Relaxed structures: Pnma PtSi(101) on P63/mmc C(0001)

2 cells of PtSi(101) on 12 of C(0001), with [010] along [1-210]; the film is strained by +4.2% and +2.2% in the plane and −2.4% along its normal. The learned potential PET-MAD placed the film on the substrate, for up to three pairs of terminations. DFT then relaxed up to 6 Å on each side of the interface, with the rest of the substrate held and the rest of the film rigid, and the same atoms of each slab alone.

The interface (96 C, 24 Pt and 24 Si atoms), relaxed in r2SCAN+rVV10:
144
Lattice="-3.684 -6.3809 0 7.368 -4.2539 0 0 0 38.4" pbc="T T F"
C 3.665 -9.221 7.307
C 2.437 -8.512 7.307
C 4.893 -8.512 7.307
C -0.019 -7.094 7.307
C 2.437 -7.094 7.307
C 4.893 -7.094 7.307
C -1.247 -6.385 7.307
C 1.209 -6.386 7.307
C 3.665 -6.386 7.307
C 6.121 -6.386 7.307
C -1.247 -4.967 7.307
C 1.209 -4.967 7.307
C 3.665 -4.967 7.307
C 6.121 -4.967 7.307
C -0.019 -4.259 7.307
C 2.437 -4.259 7.307
C 4.893 -4.259 7.307
C 7.349 -4.259 7.307
C -0.019 -2.84 7.307
C 2.437 -2.84 7.307
C 4.893 -2.84 7.307
C 1.209 -2.132 7.307
C 3.665 -2.132 7.307
C 1.209 -0.713 7.307
C 2.45 -8.51 10.81
C 4.906 -8.51 10.81
C 1.222 -7.801 10.81
C 3.678 -7.801 10.81
C -1.234 -6.383 10.81
C 1.222 -6.383 10.81
C 3.678 -6.383 10.81
C 6.134 -6.383 10.81
C -2.462 -5.674 10.81
C -0.006 -5.674 10.81
C 2.45 -5.674 10.81
C 4.906 -5.674 10.81
C -0.006 -4.256 10.81
C 2.45 -4.256 10.81
C 4.906 -4.256 10.81
C 7.362 -4.256 10.81
C -1.234 -3.547 10.81
C 1.222 -3.547 10.81
C 3.678 -3.547 10.81
C 6.134 -3.547 10.81
C 1.222 -2.129 10.81
C 3.678 -2.129 10.81
C -0.006 -1.42 10.81
C 2.45 -1.42 10.81
C 1.295 -9.229 14.208
C 3.751 -9.231 14.207
C 0.066 -8.524 14.21
C 2.525 -8.522 14.206
C -2.39 -7.101 14.212
C 0.066 -7.104 14.212
C 2.52 -7.103 14.208
C 4.979 -7.103 14.205
C -3.618 -6.396 14.209
C -1.16 -6.395 14.213
C 1.295 -6.394 14.21
C 3.752 -6.397 14.206
C -1.163 -4.977 14.212
C 1.295 -4.976 14.212
C 3.75 -4.977 14.208
C 6.204 -4.977 14.208
C -2.389 -4.267 14.207
C 0.067 -4.27 14.214
C 2.525 -4.267 14.21
C 4.979 -4.267 14.208
C 0.065 -2.851 14.212
C 2.52 -2.848 14.21
C -1.16 -2.141 14.208
C 1.294 -2.14 14.212
C 2.484 -9.901 17.574
C 0.032 -8.481 17.621
C 2.485 -8.482 17.578
C -1.197 -7.774 17.633
C 1.26 -7.773 17.601
C 3.713 -7.774 17.575
C -3.658 -6.357 17.59
C -1.2 -6.355 17.622
C 1.255 -6.353 17.606
C 3.712 -6.355 17.579
C -2.427 -5.651 17.606
C 0.028 -5.647 17.619
C 2.486 -5.646 17.6
C 4.942 -5.646 17.573
C -2.43 -4.231 17.602
C 0.027 -4.23 17.621
C 2.484 -4.227 17.621
C 4.94 -4.229 17.575
C -1.199 -3.522 17.607
C 1.256 -3.52 17.632
C 3.717 -3.521 17.608
C -1.2 -2.102 17.592
C 1.257 -2.101 17.634
C 0.032 -1.395 17.612
Si 2.513 -9.279 20.911
Si 4.329 -6.074 20.904
Pt 4.747 -8.482 20.954
Pt 6.564 -5.322 20.967
Pt 2.269 -4.662 21.049
Pt 0.437 -7.861 21.052
Si -1.635 -6.534 21.533
Si 0.196 -3.353 21.53
Si 0.995 -6.048 22.355
Si 2.836 -2.857 22.356
Si 4.176 -7.835 23.109
Si 6.013 -4.648 23.115
Pt 1.867 -8.641 23.331
Pt 3.701 -5.448 23.332
Pt -0.985 -4.732 23.262
Pt 0.859 -1.539 23.254
Pt 1.116 -6.117 24.761
Pt 2.958 -2.925 24.761
Pt 4.004 -9.787 24.854
Si -1.25 -6.834 24.916
Pt 5.846 -6.596 24.853
Si 0.593 -3.644 24.917
Si 1.795 -8.549 25.64
Si 3.638 -5.359 25.64
Si 4.586 -8.015 26.36
Si 6.428 -4.824 26.36
Si 0.284 -5.539 27.096
Si 2.126 -2.349 27.096
Pt 2.435 -6.789 27.185
Pt -2.095 -6.29 27.245
Pt 4.277 -3.599 27.185
Pt -0.253 -3.1 27.245
Pt 4.547 -8.001 28.691
Pt 0.044 -7.533 28.743
Pt 6.389 -4.811 28.691
Pt 1.886 -4.343 28.743
Si 2.241 -8.798 28.903
Si 4.083 -5.608 28.903
Si -1.981 -6.353 29.648
Si -0.139 -3.163 29.648
Si 0.751 -5.811 30.518
Si 2.593 -2.62 30.518
Pt 1.506 -8.365 31.044
Pt 3.348 -5.174 31.044
Pt -1.38 -4.574 30.988
Pt 0.462 -1.384 30.988
Si 3.798 -7.562 31.118
Si 5.64 -4.371 31.118

The strained slab of Pnma PtSi(101) alone (24 Pt and 24 Si atoms), relaxed in r2SCAN+rVV10:
48
Lattice="-3.684 -6.3809 0 7.368 -4.2539 0 0 0 24" pbc="T T F"
Si 2.344 -9.357 6.862
Si 4.199 -6.174 6.869
Pt 4.568 -8.601 6.951
Pt 6.423 -5.395 6.951
Pt 0.323 -7.908 7.065
Pt 2.169 -4.721 7.066
Si -1.726 -6.569 7.556
Si 0.119 -3.376 7.558
Si 0.901 -6.106 8.376
Si 2.746 -2.918 8.376
Si 4.084 -7.88 9.104
Si 5.928 -4.69 9.106
Pt 1.783 -8.687 9.339
Pt 3.628 -5.495 9.339
Pt -1.076 -4.757 9.257
Pt 0.768 -1.569 9.26
Pt 1.028 -6.168 10.775
Pt 2.869 -2.978 10.776
Pt 3.925 -9.827 10.865
Si -1.333 -6.886 10.926
Pt 5.767 -6.637 10.865
Si 0.507 -3.696 10.926
Si 1.72 -8.597 11.649
Si 3.562 -5.406 11.649
Si 4.511 -8.062 12.37
Si 6.353 -4.872 12.37
Si 0.209 -5.587 13.105
Si 2.051 -2.397 13.105
Pt 2.359 -6.837 13.194
Pt 4.201 -3.646 13.194
Pt -2.171 -6.338 13.254
Pt -0.329 -3.147 13.254
Pt 4.471 -8.049 14.7
Pt 6.313 -4.859 14.7
Pt -0.032 -7.581 14.752
Pt 1.81 -4.39 14.752
Si 2.165 -8.846 14.912
Si 4.007 -5.655 14.912
Si -2.057 -6.401 15.658
Si -0.215 -3.211 15.658
Si 0.675 -5.858 16.527
Si 2.517 -2.668 16.527
Pt -1.456 -4.622 16.997
Pt 0.386 -1.431 16.997
Pt 1.43 -8.412 17.053
Si 3.723 -7.609 17.127
Pt 3.272 -5.222 17.053
Si 5.565 -4.419 17.127
